Relaxed structures: Pm-3m Pd3Sn(100) on Pmna PdP2O6(010)

3 cells of Pd3Sn(100) on 1 of PdP2O6(010), with [010] along [001]; the film is strained by +4.7% and +3.9% in the plane and −5.0% along its normal. The learned potential PET-MAD placed the film on the substrate, for up to three pairs of terminations. DFT then relaxed up to 6 Å on each side of the interface, with the rest of the substrate held and the rest of the film rigid, and the same atoms of each slab alone.

The interface (60 O, 20 P, 37 Pd and 9 Sn atoms), relaxed in r2SCAN+rVV10:
126
Lattice="4.148 0 0 0 12.543 0 0 0 50.4" pbc="T T F"
O 3.577 1.114 7.56
O 2.644 5.205 7.633
O 1.051 3.144 7.696
P 0.037 2.129 8.41
P 2.053 4.141 8.441
O 3.125 3.135 9.076
O 0.863 1.599 9.618
O 1.225 4.637 9.663
Pd 0.08 0.106 10.57
Pd 2.007 6.159 10.563
O 2.776 7.687 11.7
O 3.44 11.132 11.708
O 3.34 1.437 11.805
O 2.895 4.84 11.821
O 1.038 3.137 12.136
O 1.035 9.409 12.104
P 4.144 2.166 12.841
P 2.08 4.105 12.844
P 2.069 8.413 12.798
P 0.002 10.401 12.802
O 3.108 9.408 13.494
O 3.111 3.134 13.575
O 0.767 1.421 13.878
O 1.307 4.851 13.878
O 1.307 7.692 13.878
O 0.767 11.122 13.878
Pd 0 0 15.056
Pd 2.074 6.271 15.056
O 3.381 1.421 16.233
O 2.841 4.851 16.233
O 2.841 7.692 16.233
O 3.381 11.122 16.233
O 1.037 3.136 16.58
O 1.037 9.407 16.58
P 0 2.156 17.284
P 2.074 4.116 17.284
P 2.074 8.427 17.284
P 0 10.387 17.284
O 3.111 3.136 17.987
O 3.111 9.407 17.987
O 0.767 1.421 18.334
O 1.307 4.851 18.334
O 1.307 7.692 18.334
O 0.767 11.122 18.334
Pd 0 0 19.512
Pd 2.074 6.271 19.512
O 3.381 1.421 20.689
O 2.841 4.851 20.689
O 2.841 7.692 20.689
O 3.381 11.122 20.689
O 1.037 3.136 21.037
O 1.037 9.407 21.037
P 0 2.156 21.74
P 2.074 4.116 21.74
P 2.074 8.427 21.74
P 0 10.387 21.74
O 3.111 3.136 22.443
O 3.111 9.407 22.443
O 0.767 1.421 22.791
O 1.307 4.851 22.791
O 1.307 7.692 22.791
O 0.767 11.122 22.791
Pd 0 0 23.968
Pd 2.074 6.271 23.968
O 2.84 7.684 25.145
O 3.371 11.13 25.139
O 3.397 1.405 25.18
O 2.828 4.873 25.184
O 1.04 3.139 25.506
O 1.031 9.407 25.45
P 0.009 2.158 26.224
P 2.069 4.12 26.229
P 2.06 8.43 26.187
P 0.001 10.384 26.182
O 3.113 3.137 26.926
O 3.105 9.409 26.891
O 1.276 7.717 27.242
O 0.782 11.105 27.236
O 0.752 1.461 27.322
O 1.323 4.811 27.327
Pd 4.076 0.001 28.444
Pd 2.06 6.274 28.501
O 3.278 11.115 29.627
O 2.772 7.696 29.752
O 0.946 9.415 30.058
P 4.069 10.459 30.711
P 1.984 8.44 30.775
O 3.022 9.475 31.469
O 0.607 11.274 31.752
O 1.307 7.697 31.881
Pd 4.018 0.103 33.544
Pd 4.044 4.163 33.544
Pd 1.976 6.222 33.515
Pd 1.954 2.172 33.569
Pd 1.95 10.526 33.646
Pd 4.063 8.329 33.672
Sn 4.032 2.125 35.27
Sn 4.035 6.215 35.286
Sn 4.022 10.521 35.321
Pd 1.969 0.052 35.401
Pd 1.969 4.27 35.376
Pd 2.01 8.381 35.426
Pd 4.04 0.031 37.247
Pd 1.965 2.138 37.217
Pd 4.057 8.396 37.231
Pd 1.955 10.484 37.236
Pd 4.041 4.191 37.251
Pd 1.964 6.312 37.252
Pd 1.968 0.034 39.114
Sn 4.042 2.123 39.074
Pd 1.968 4.215 39.114
Sn 4.042 6.304 39.074
Pd 1.968 8.396 39.114
Sn 4.042 10.485 39.074
Pd 4.043 0.036 40.995
Pd 1.968 2.126 40.992
Pd 4.043 4.217 40.995
Pd 1.968 6.307 40.992
Pd 4.043 8.398 40.995
Pd 1.968 10.488 40.992
Pd 1.971 0.036 42.822
Sn 4.04 2.125 42.816
Pd 1.971 4.217 42.822
Sn 4.04 6.306 42.816
Pd 1.971 8.398 42.822
Sn 4.04 10.487 42.816

The strained slab of Pm-3m Pd3Sn(100) alone (27 Pd and 9 Sn atoms), relaxed in r2SCAN+rVV10:
36
Lattice="4.148 0 0 0 12.543 0 0 0 22.4" pbc="T T F"
Pd 4.049 0.037 6.585
Pd 1.975 2.128 6.581
Pd 4.049 4.218 6.585
Pd 1.975 6.309 6.581
Pd 4.049 8.399 6.585
Pd 1.975 10.49 6.581
Sn 4.049 2.128 8.279
Sn 4.049 6.309 8.279
Sn 4.049 10.49 8.279
Pd 1.975 0.038 8.389
Pd 1.975 4.219 8.389
Pd 1.975 8.4 8.389
Pd 4.049 0.038 10.243
Pd 1.975 2.129 10.238
Pd 4.049 4.219 10.243
Pd 1.975 6.31 10.238
Pd 4.049 8.4 10.243
Pd 1.975 10.491 10.238
Pd 1.975 0.039 12.106
Sn 4.049 2.128 12.066
Pd 1.975 4.22 12.106
Sn 4.049 6.309 12.066
Pd 1.975 8.401 12.106
Sn 4.049 10.49 12.066
Pd 4.05 0.041 13.987
Pd 1.975 2.131 13.985
Pd 4.05 4.222 13.987
Pd 1.975 6.312 13.985
Pd 4.05 8.403 13.987
Pd 1.975 10.493 13.985
Pd 1.978 0.04 15.814
Sn 4.047 2.13 15.809
Pd 1.978 4.221 15.814
Sn 4.047 6.311 15.809
Pd 1.978 8.402 15.814
Sn 4.047 10.492 15.809

The interface (60 O, 20 P, 37 Pd and 9 Sn atoms), relaxed in r2SCAN+rVV10:
126
Lattice="4.148 0 0 0 12.543 0 0 0 50.4" pbc="T T F"
O 3.577 1.114 7.35
O 2.644 5.205 7.424
O 1.051 3.144 7.486
P 0.037 2.129 8.2
P 2.053 4.141 8.231
O 3.125 3.135 8.866
O 0.863 1.599 9.408
O 1.225 4.637 9.453
Pd 0.08 0.106 10.36
Pd 2.007 6.159 10.353
O 2.776 7.687 11.49
O 3.44 11.132 11.498
O 3.34 1.437 11.595
O 2.895 4.84 11.611
O 1.038 3.137 11.926
O 1.035 9.409 11.894
P 4.144 2.166 12.631
P 2.08 4.105 12.634
P 2.069 8.413 12.589
P 0.002 10.401 12.592
O 3.108 9.408 13.284
O 3.111 3.134 13.365
O 0.767 1.421 13.669
O 1.307 4.851 13.669
O 1.307 7.692 13.669
O 0.767 11.122 13.669
Pd 0 0 14.846
Pd 2.074 6.271 14.846
O 3.381 1.421 16.023
O 2.841 4.851 16.023
O 2.841 7.692 16.023
O 3.381 11.122 16.023
O 1.037 3.136 16.37
O 1.037 9.407 16.37
P 0 2.156 17.074
P 2.074 4.116 17.074
P 2.074 8.427 17.074
P 0 10.387 17.074
O 3.111 3.136 17.777
O 3.111 9.407 17.777
O 0.767 1.421 18.125
O 1.307 4.851 18.125
O 1.307 7.692 18.125
O 0.767 11.122 18.125
Pd 0 0 19.302
Pd 2.074 6.271 19.302
O 3.381 1.421 20.479
O 2.841 4.851 20.479
O 2.841 7.692 20.479
O 3.381 11.122 20.479
O 1.037 3.136 20.827
O 1.037 9.407 20.827
P 0 2.156 21.53
P 2.074 4.116 21.53
P 2.074 8.427 21.53
P 0 10.387 21.53
O 3.111 3.136 22.233
O 3.111 9.407 22.233
O 0.767 1.421 22.581
O 1.307 4.851 22.581
O 1.307 7.692 22.581
O 0.767 11.122 22.581
Pd 0 0 23.758
Pd 2.074 6.271 23.758
O 2.846 7.689 24.924
O 3.367 11.129 24.923
O 3.396 1.404 24.969
O 2.829 4.872 24.972
O 1.031 9.409 25.229
O 1.039 3.138 25.294
P 0.009 2.156 26.014
P 2.069 4.118 26.016
P 2.062 8.433 25.962
P 0 10.384 25.964
O 3.113 3.136 26.716
O 3.104 9.409 26.673
O 1.269 7.711 27.007
O 0.79 11.104 27.012
O 0.754 1.459 27.11
O 1.325 4.811 27.115
Pd 2.088 6.295 28.25
Pd 4.117 12.529 28.244
O 2.834 7.719 29.444
O 3.348 11.12 29.441
O 1.016 9.419 29.799
P 2.04 8.415 30.51
P 4.141 10.425 30.508
O 3.09 9.421 31.221
O 1.367 7.631 31.569
O 0.666 11.209 31.567
Pd 1.022 3.176 33.822
Pd 0.982 7.385 33.758
Pd 1.052 11.507 33.753
Sn 3.076 1.049 33.869
Sn 3.106 5.294 33.871
Sn 3.089 9.442 33.967
Pd 1.007 1.07 35.66
Pd 3.094 3.171 35.667
Pd 1.028 5.277 35.664
Pd 3.094 7.325 35.698
Pd 1.016 9.446 35.73
Pd 3.089 11.562 35.696
Pd 1.019 3.172 37.514
Pd 1.021 7.34 37.541
Pd 1.015 11.551 37.54
Sn 3.087 1.089 37.62
Sn 3.094 5.254 37.621
Sn 3.09 9.444 37.634
Pd 1.015 1.083 39.44
Pd 3.093 3.173 39.441
Pd 1.015 5.264 39.44
Pd 3.093 7.354 39.441
Pd 1.015 9.445 39.44
Pd 3.093 11.535 39.441
Pd 1.019 3.174 41.274
Pd 1.019 7.355 41.274
Pd 1.019 11.536 41.274
Sn 3.087 1.08 41.371
Sn 3.087 5.261 41.371
Sn 3.087 9.442 41.371
Pd 1.014 1.083 43.068
Pd 3.093 3.169 43.072
Pd 1.014 5.264 43.068
Pd 3.093 7.35 43.072
Pd 1.014 9.445 43.068
Pd 3.093 11.531 43.072

The strained slab of Pm-3m Pd3Sn(100) alone (27 Pd and 9 Sn atoms), relaxed in r2SCAN+rVV10:
36
Lattice="4.148 0 0 0 12.543 0 0 0 22.4" pbc="T T F"
Sn 3.094 1.085 6.64
Pd 1.021 3.176 6.58
Sn 3.094 5.266 6.64
Pd 1.021 7.357 6.58
Sn 3.094 9.447 6.64
Pd 1.021 11.538 6.58
Pd 1.02 1.085 8.438
Pd 3.095 3.175 8.432
Pd 1.02 5.266 8.438
Pd 3.095 7.356 8.432
Pd 1.02 9.447 8.438
Pd 3.095 11.537 8.432
Pd 1.021 3.176 10.266
Pd 1.021 7.357 10.266
Pd 1.021 11.538 10.266
Sn 3.093 1.084 10.382
Sn 3.093 5.265 10.382
Sn 3.093 9.446 10.382
Pd 1.018 1.086 12.178
Pd 3.096 3.175 12.179
Pd 1.018 5.267 12.178
Pd 3.096 7.356 12.179
Pd 1.018 9.448 12.178
Pd 3.096 11.537 12.179
Pd 1.022 3.176 14.012
Pd 1.022 7.357 14.012
Pd 1.022 11.538 14.012
Sn 3.09 1.082 14.109
Sn 3.09 5.263 14.109
Sn 3.09 9.444 14.109
Pd 1.017 1.086 15.806
Pd 3.096 3.171 15.81
Pd 1.017 5.267 15.806
Pd 3.096 7.352 15.81
Pd 1.017 9.448 15.806
Pd 3.096 11.533 15.81
